Relaxed surfaces of Zr3Sn4Sb2 (C2)

Miller indices refer to the conventional cell with roughly a = 5.6 Å, b = 9.6 Å, c = 7.7 Å, beta = 90.3°. A slab's termination, or an adsorbate's site, needn't be the most stable one. Unless it was free, the lattice is the bulk crystal's, which may come from another functional.

A (201) slab with OH added as an adsorbate (1 H, 1 O, 8 Sb, 16 Sn and 12 Zr atoms), relaxed in RPBE with the first 18 atoms held:
38
Lattice="9.5802 0 0 4.5971 8.4052 0 0 0 23.7547" pbc="T T F"
Sn 9.893 6.98 6.179
Sb 3.673 1.391 6.278
Sn 6.439 7.326 6.461
Sn 9.408 2.02 6.557
Zr 11.672 4.153 6.584
Zr 8.062 4.723 6.809
Sn 5.136 3.939 6.856
Sb 12.842 6.751 7.011
Zr 6.565 1.097 7.261
Sn 2.022 2.175 8.818
Sb 9.985 5.131 8.924
Zr 8.376 7.909 8.944
Sn 6.231 5.695 9.127
Zr 4.591 8.381 9.074
Sn 8.025 2.791 9.332
Zr 3.296 4.868 9.59
Sb 5.022 2.19 9.741
Sn 11.288 7.756 9.78
Sb 1.912 0.351 11.51
Sn 8.212 5.928 11.467
Zr 9.967 3.147 11.614
Sn 4.541 6.384 11.927
Sn 7.853 0.973 12.126
Zr 6.272 3.693 12.158
Zr 4.874 0.164 12.289
Sb 11.121 5.791 12.381
Sn 3.344 2.984 12.475
Zr 6.739 6.86 13.977
Sb 8.369 4.1 14.204
Sn 9.938 1.089 14.381
Zr 12.437 7.317 14.439
Sn 4.596 4.816 14.693
Sn 6.343 1.606 14.788
Sb 3.324 1.086 14.946
Zr 11.203 3.851 15.028
Sn 9.575 6.857 15.082
O 11.128 3.882 16.958
H 11.044 3.82 17.916

A (201) slab with OH added as an adsorbate (1 H, 1 O, 8 Sb, 16 Sn and 12 Zr atoms), relaxed in RPBE with the first 18 atoms held:
38
Lattice="9.5802 0 0 4.5971 8.4052 0 0 0 23.7547" pbc="T T F"
Sn 9.893 6.98 6.179
Sb 3.673 1.391 6.278
Sn 6.439 7.326 6.461
Sn 9.408 2.02 6.557
Zr 11.672 4.153 6.584
Zr 8.062 4.723 6.809
Sn 5.136 3.939 6.856
Sb 12.842 6.751 7.011
Zr 6.565 1.097 7.261
Sn 2.022 2.175 8.818
Sb 9.985 5.131 8.924
Zr 8.376 7.909 8.944
Sn 6.231 5.695 9.127
Zr 4.591 8.381 9.074
Sn 8.025 2.791 9.332
Zr 3.296 4.868 9.59
Sb 5.022 2.19 9.741
Sn 11.288 7.756 9.78
Sb 1.894 0.366 11.513
Sn 8.197 5.947 11.467
Zr 9.944 3.151 11.676
Sn 4.527 6.402 11.907
Sn 7.823 0.954 12.141
Zr 6.311 3.671 12.09
Zr 4.852 0.198 12.249
Sn 3.355 2.977 12.42
Sb 11.125 5.814 12.383
Zr 6.671 6.916 13.945
Sb 8.382 4.129 14.265
Sn 9.856 1.091 14.435
Sn 4.767 4.683 14.563
Zr 12.382 7.096 14.67
Sn 6.328 1.588 14.826
Zr 11.278 3.948 14.799
Sb 3.206 1.208 15.032
Sn 9.395 7.044 14.981
O 11.857 5.514 16.252
H 11.141 5.823 16.837

A (201) slab (8 Sb, 16 Sn and 12 Zr atoms), relaxed in RPBE with the first 18 atoms held:
36
Lattice="9.5802 0 0 4.5971 8.4052 0 0 0 23.7547" pbc="T T F"
Sn 9.893 6.98 6.179
Sb 3.673 1.391 6.278
Sn 6.439 7.326 6.461
Sn 9.408 2.02 6.557
Zr 11.672 4.153 6.584
Zr 8.062 4.723 6.809
Sn 5.136 3.939 6.856
Sb 12.842 6.751 7.011
Zr 6.565 1.097 7.261
Sn 2.022 2.175 8.818
Sb 9.985 5.131 8.924
Zr 8.376 7.909 8.944
Sn 6.231 5.695 9.127
Zr 4.591 8.381 9.074
Sn 8.025 2.791 9.332
Zr 3.296 4.868 9.59
Sb 5.022 2.19 9.741
Sn 11.288 7.756 9.78
Sb 1.906 0.357 11.514
Sn 8.206 5.929 11.473
Zr 9.97 3.152 11.667
Sn 4.547 6.403 11.918
Sn 7.833 0.976 12.128
Zr 6.27 3.703 12.176
Zr 4.862 0.156 12.31
Sb 11.132 5.815 12.335
Sn 3.368 2.971 12.437
Zr 6.723 6.872 13.987
Sb 8.337 4.084 14.241
Sn 9.902 1.096 14.397
Zr 12.419 7.307 14.452
Zr 11.181 3.867 14.667
Sn 4.556 4.825 14.704
Sn 6.302 1.569 14.801
Sb 3.254 1.143 14.99
Sn 9.555 6.793 15.065
